Relaxed structures: P-6m2 NbN(10-10) on P63/mmc Cr2AlC(0001)

5 cells of NbN(10-10) on 6 of Cr2AlC(0001), with [0001] along [11-20]; the film is strained by −0.4% and −1.7% in the plane and +0.6% along its normal. The learned potential PET-MAD placed the film on the substrate, for up to three pairs of terminations. DFT then relaxed up to 6 Å on each side of the interface, with the rest of the substrate held and the rest of the film rigid, and the same atoms of each slab alone.

The interface (12 Al, 12 C, 24 Cr, 25 N and 25 Nb atoms), relaxed in r2SCAN+rVV10:
98
Lattice="2.8242 0 0 0 14.6751 0 0 0 38.4" pbc="T T F"
Al 2.819 1.637 7.489
Al 1.407 4.082 7.489
Al 2.819 6.528 7.489
Al 1.407 8.974 7.489
Al 2.819 11.42 7.489
Al 1.407 13.866 7.489
Cr 1.412 0.818 9.665
Cr 0 3.264 9.665
Cr 1.412 5.71 9.665
Cr 0 8.156 9.665
Cr 1.412 10.602 9.665
Cr 0 13.047 9.665
C 0 0.004 10.722
C 1.412 2.45 10.722
C 0 4.895 10.722
C 1.412 7.341 10.722
C 0 9.787 10.722
C 1.412 12.233 10.722
Cr 0.001 1.633 11.804
Cr 1.413 4.079 11.804
Cr 0.001 6.525 11.804
Cr 1.413 8.971 11.804
Cr 0.001 11.417 11.804
Cr 1.413 13.863 11.804
Al 1.413 10.589 13.828
Al 0.001 13.07 13.841
Al 1.413 0.855 13.9
Al 0.001 3.268 13.938
Al 1.413 5.701 13.915
Al 0.001 8.13 13.87
Cr 0 11.41 15.841
Cr 1.413 8.985 15.912
Cr 1.413 13.854 15.928
Cr 0.001 6.561 16.03
Cr 0.001 1.647 16.078
Cr 1.413 4.057 16.08
C 0.001 9.836 16.922
C 1.412 12.216 16.897
C 0 14.609 17.03
C 0 4.931 17.108
C 1.413 7.385 17.087
C 1.413 2.387 17.197
Cr 1.413 10.629 18.027
Cr 0 12.916 18.026
Cr 1.413 0.638 18.128
Cr 1.413 5.784 18.131
Cr 0.001 8.337 18.068
Cr 0.001 3.291 18.253
N 1.413 9.054 19.648
N 1.413 12.088 19.662
N 1.413 3.264 19.839
N 1.413 0.367 20.001
N 1.413 6.155 20.005
Nb 0 10.591 20.53
Nb 0 7.637 20.634
Nb 0 13.547 20.61
Nb 0 1.789 20.657
Nb 0.001 4.735 20.663
N 1.413 7.671 22.334
N 1.413 10.591 22.276
N 1.413 13.514 22.323
N 1.413 1.794 22.36
N 1.413 4.715 22.37
Nb 0 0.312 23.2
Nb 0 3.254 23.211
Nb 0 6.191 23.208
Nb 0 9.137 23.168
Nb 0 12.05 23.162
N 1.413 0.319 24.899
N 1.413 3.254 24.899
N 1.413 6.189 24.899
N 1.413 9.124 24.899
N 1.413 12.059 24.899
Nb 0 1.786 25.758
Nb 0 4.721 25.758
Nb 0 7.656 25.758
Nb 0 10.591 25.758
Nb 0 13.526 25.758
N 1.41 1.786 27.47
N 1.41 4.721 27.47
N 1.41 7.656 27.47
N 1.41 10.591 27.47
N 1.41 13.526 27.47
Nb 2.823 0.318 28.335
Nb 2.823 3.253 28.335
Nb 2.823 6.188 28.335
Nb 2.823 9.123 28.335
Nb 2.823 12.058 28.335
N 1.41 0.316 30.023
N 1.41 3.251 30.023
N 1.41 6.186 30.023
N 1.41 9.121 30.023
N 1.41 12.056 30.023
Nb 0 1.785 30.887
Nb 0 4.72 30.887
Nb 0 7.655 30.887
Nb 0 10.59 30.887
Nb 0 13.525 30.887

The strained slab of P-6m2 NbN(10-10) alone (25 N and 25 Nb atoms), relaxed in r2SCAN+rVV10:
50
Lattice="2.8242 0 0 0 14.6751 0 0 0 24" pbc="T T F"
N 1.412 0.337 6.528
N 1.412 3.272 6.528
N 1.412 6.207 6.528
N 1.412 9.142 6.528
N 1.412 12.077 6.528
Nb 2.824 1.805 7.146
Nb 2.824 4.74 7.146
Nb 2.824 7.675 7.146
Nb 2.824 10.61 7.146
Nb 2.824 13.545 7.146
N 1.412 1.804 8.908
N 1.412 4.739 8.908
N 1.412 7.674 8.908
N 1.412 10.609 8.908
N 1.412 13.544 8.908
Nb 2.824 0.336 9.764
Nb 2.824 3.271 9.764
Nb 2.824 6.206 9.764
Nb 2.824 9.141 9.764
Nb 2.824 12.076 9.764
N 1.412 0.337 11.486
N 1.412 3.272 11.486
N 1.412 6.207 11.486
N 1.412 9.142 11.486
N 1.412 12.077 11.486
Nb 2.824 1.804 12.345
Nb 2.824 4.74 12.345
Nb 2.824 7.675 12.345
Nb 2.824 10.61 12.345
Nb 2.824 13.545 12.345
N 1.409 1.804 14.056
N 1.409 4.739 14.056
N 1.409 7.674 14.056
N 1.409 10.609 14.056
N 1.409 13.544 14.056
Nb 2.823 0.336 14.922
Nb 2.823 3.271 14.922
Nb 2.823 6.206 14.922
Nb 2.823 9.141 14.922
Nb 2.823 12.076 14.922
N 1.409 0.334 16.61
N 1.409 3.269 16.61
N 1.409 6.204 16.61
N 1.409 9.139 16.61
N 1.409 12.074 16.61
Nb 2.824 1.803 17.474
Nb 2.824 4.738 17.474
Nb 2.824 7.673 17.474
Nb 2.824 10.608 17.474
Nb 2.824 13.543 17.474

The interface (12 Al, 12 C, 24 Cr, 25 N and 25 Nb atoms), relaxed in r2SCAN+rVV10:
98
Lattice="2.8242 0 0 0 14.6751 0 0 0 38.4" pbc="T T F"
Cr 0.002 1.631 7.571
Cr 1.414 4.077 7.571
Cr 0.002 6.523 7.571
Cr 1.414 8.968 7.571
Cr 0.002 11.414 7.571
Cr 1.414 13.86 7.571
C 0.002 0.001 8.582
C 1.414 2.447 8.582
C 0.002 4.893 8.582
C 1.414 7.339 8.582
C 0.002 9.785 8.582
C 1.414 12.23 8.582
Cr 1.416 0.817 9.676
Cr 0.004 3.262 9.676
Cr 1.416 5.708 9.676
Cr 0.004 8.154 9.676
Cr 1.416 10.6 9.676
Cr 0.004 13.046 9.676
Al 0 1.631 11.775
Al 1.412 4.076 11.775
Al 0 6.522 11.775
Al 1.412 8.968 11.775
Al 0 11.414 11.775
Al 1.412 13.86 11.775
Cr 0 8.136 13.806
Cr 1.412 10.607 13.789
Cr 2.824 13.084 13.842
Cr 1.412 0.829 13.904
Cr 0 3.259 13.91
Cr 1.412 5.679 13.86
C 2.824 9.779 14.832
C 1.412 7.33 14.884
C 1.412 12.241 14.865
C 2.824 0 14.967
C 1.412 2.453 15
C 2.824 4.895 14.962
Cr 1.412 8.978 15.903
Cr 2.824 11.403 15.89
Cr 2.824 6.549 15.963
Cr 1.411 13.826 16.038
Cr 0 1.616 16.05
Cr 1.412 4.112 16.068
Al 1.412 10.555 17.767
Al 2.823 3.218 18.017
Al 2.823 8.257 17.953
Al 2.822 12.83 17.979
Al 1.412 0.669 18.092
Al 1.412 5.938 18.056
N 2.819 0.321 19.705
N 2.819 6.065 19.702
N 2.82 9.036 19.754
N 2.82 12.12 19.8
N 2.82 3.208 19.89
Nb 1.407 10.555 20.518
Nb 1.407 1.761 20.634
Nb 1.407 4.659 20.63
Nb 1.407 7.6 20.556
Nb 1.407 13.513 20.612
N 2.819 1.74 22.328
N 2.819 4.682 22.313
N 2.819 7.611 22.279
N 2.819 10.552 22.26
N 2.819 13.489 22.298
Nb 1.407 9.085 23.133
Nb 1.407 12.01 23.145
Nb 1.407 0.274 23.17
Nb 1.407 3.213 23.178
Nb 1.407 6.155 23.155
N 2.819 0.277 24.866
N 2.819 3.212 24.866
N 2.819 6.147 24.866
N 2.819 9.082 24.866
N 2.819 12.017 24.866
Nb 1.407 1.744 25.725
Nb 1.407 4.679 25.725
Nb 1.407 7.614 25.725
Nb 1.407 10.549 25.725
Nb 1.407 13.484 25.725
N 2.817 1.743 27.436
N 2.817 4.678 27.436
N 2.817 7.613 27.436
N 2.817 10.548 27.436
N 2.817 13.483 27.436
Nb 1.406 0.275 28.302
Nb 1.406 3.211 28.302
Nb 1.406 6.146 28.302
Nb 1.406 9.081 28.302
Nb 1.406 12.015 28.302
N 2.816 0.274 29.989
N 2.816 3.209 29.989
N 2.816 6.144 29.989
N 2.816 9.079 29.989
N 2.816 12.014 29.989
Nb 1.407 1.743 30.853
Nb 1.407 4.678 30.853
Nb 1.407 7.613 30.853
Nb 1.407 10.548 30.853
Nb 1.407 13.483 30.853
